Relaxed structures: I-42d ZnGeP2(110) on Cc Cu2SiS3(010)

1 cell of ZnGeP2(110) on 1 of Cu2SiS3(010), with [1-1-1] along [001]; the film is strained by −4.3% and −4.8% in the plane and +3.0% along its normal. The learned potential PET-MAD placed the film on the substrate, for up to three pairs of terminations. DFT then relaxed up to 6 Å on each side of the interface, with the rest of the substrate held and the rest of the film rigid, and the same atoms of each slab alone.

The interface (16 Cu, 12 Ge, 24 P, 24 S, 8 Si and 12 Zn atoms), relaxed in r2SCAN+rVV10:
96
Lattice="6.2664 0 0 -1.9758 5.9656 0 0 0 60.48" pbc="T T F"
S 0.128 2.326 7.9
S 2.093 5.192 8.032
Si 1.754 3.282 8.747
Cu 5.871 0.334 8.778
S 3.193 2.322 9.917
Cu -0.787 2.967 9.882
Cu 1.22 5.957 10.008
S -0.974 5.27 10.184
Cu 2.164 2.993 11.823
Si 0.097 0.13 11.873
S 0.008 2.228 11.91
S 2.293 5.309 11.98
S -0.844 5.3 13.668
Si 3.219 0.141 13.766
S 3.131 2.234 13.761
Cu -0.987 2.99 13.798
Cu 6.254 0.014 15.539
S 2.131 5.275 15.472
S -0.014 2.292 15.72
Cu 2.132 2.997 15.653
Cu 3.134 0.007 17.394
Si -0.903 3.124 17.425
S -0.99 5.216 17.43
S 3.277 2.317 17.523
S 0.144 2.317 19.201
Cu 0.001 0.007 19.331
Si 2.231 3.124 19.3
S 2.143 5.216 19.295
S 3.119 2.292 21.005
Cu 5.266 2.997 21.072
Cu 3.12 0.014 21.186
S -1.002 5.275 21.253
Cu 2.146 2.99 22.927
Si 0.085 0.141 22.959
S -0.002 2.234 22.964
S 2.289 5.3 23.057
S -0.841 5.299 24.732
Si 3.219 0.146 24.835
S 3.142 2.24 24.818
Cu -0.977 3 24.866
S 2.125 5.281 26.549
Cu 6.246 0.02 26.588
Cu 2.15 3.007 26.71
S 0.011 2.286 26.77
S -0.958 5.175 28.436
Cu 3.163 0.018 28.516
S 3.303 2.32 28.537
Si -0.878 3.052 28.517
P 0.108 2.246 30.352
P 2.214 5.296 30.357
Ge 2.238 3.037 30.476
Zn -1.855 5.915 30.457
P 3.258 2.249 32.381
Zn -0.828 2.943 32.386
P -0.843 5.23 32.425
Ge 1.311 5.939 32.374
P 0.129 2.236 34.391
Zn 2.294 2.961 34.382
P 2.275 5.244 34.352
Ge -1.834 5.933 34.379
P -0.856 5.22 36.336
P 3.272 2.254 36.374
Ge -0.846 2.957 36.355
Zn 1.309 5.937 36.356
P 0.14 2.252 38.316
Ge 2.287 2.957 38.334
Zn -1.825 5.936 38.333
P 2.276 5.22 38.354
P 3.265 2.237 40.294
Zn -0.836 2.955 40.314
P -0.849 5.237 40.332
Ge 1.299 5.939 40.313
P 0.131 2.237 42.311
Zn 2.296 2.953 42.291
P 2.285 5.235 42.273
Ge -1.834 5.939 42.292
P 3.272 2.254 44.289
Ge -0.846 2.957 44.27
P -0.856 5.22 44.251
Zn 1.309 5.937 44.271
P 0.14 2.252 46.23
Ge 2.287 2.957 46.249
Zn -1.825 5.936 46.248
P 2.276 5.22 46.269
P 3.247 2.241 48.244
Zn -0.852 2.977 48.194
Ge 1.286 5.933 48.208
P -0.874 5.26 48.25
P 2.285 5.211 50.142
Ge 0.128 0.031 50.235
P 0.141 2.306 50.199
Zn 2.36 2.912 50.374
Zn 3.029 0.228 51.797
Ge 5.015 3.131 51.817
P -1.044 5.337 52.311
P 3.124 2.346 52.597

The strained slab of I-42d ZnGeP2(110) alone (12 Ge, 24 P and 12 Zn atoms), relaxed in r2SCAN+rVV10:
48
Lattice="6.2664 0 0 -1.9758 5.9656 0 0 0 35.84" pbc="T T F"
P -0.015 2.336 6.598
P 2.059 5.337 6.913
Zn 6.134 0.22 7.424
Ge 1.857 3.131 7.41
Zn -0.753 2.919 8.838
Ge 3.253 0.034 8.986
P 3.281 2.316 9.006
P -0.858 5.216 9.073
P 0.108 2.241 10.973
Zn 2.279 2.982 11.022
P 2.247 5.267 10.963
Ge -1.854 5.933 11.017
P 3.265 2.257 12.993
Ge -0.854 2.96 12.974
P -0.863 5.223 12.955
Zn 1.302 5.94 12.976
P 0.132 2.255 14.935
Ge 2.28 2.959 14.953
P 2.269 5.223 14.973
Zn -1.833 5.938 14.952
P 3.258 2.24 16.913
Zn -0.844 2.957 16.933
Ge 1.292 5.942 16.932
P -0.856 5.24 16.951
P 0.123 2.24 18.93
Zn 2.289 2.956 18.91
P 2.278 5.238 18.892
Ge -1.842 5.942 18.911
P 3.265 2.257 20.908
Ge -0.854 2.96 20.889
P -0.863 5.223 20.87
Zn 1.302 5.94 20.89
P 0.132 2.255 22.85
Ge 2.28 2.959 22.868
P 2.269 5.223 22.888
Zn -1.833 5.938 22.867
Zn -0.859 2.98 24.814
Ge 1.279 5.936 24.827
P 3.24 2.244 24.863
P -0.881 5.263 24.87
P 0.133 2.309 26.818
P 2.278 5.214 26.761
Ge 0.12 0.034 26.854
Zn 2.353 2.915 26.993
Zn 3.021 0.231 28.416
Ge 5.008 3.133 28.436
P -1.052 5.34 28.93
P 3.117 2.349 29.216
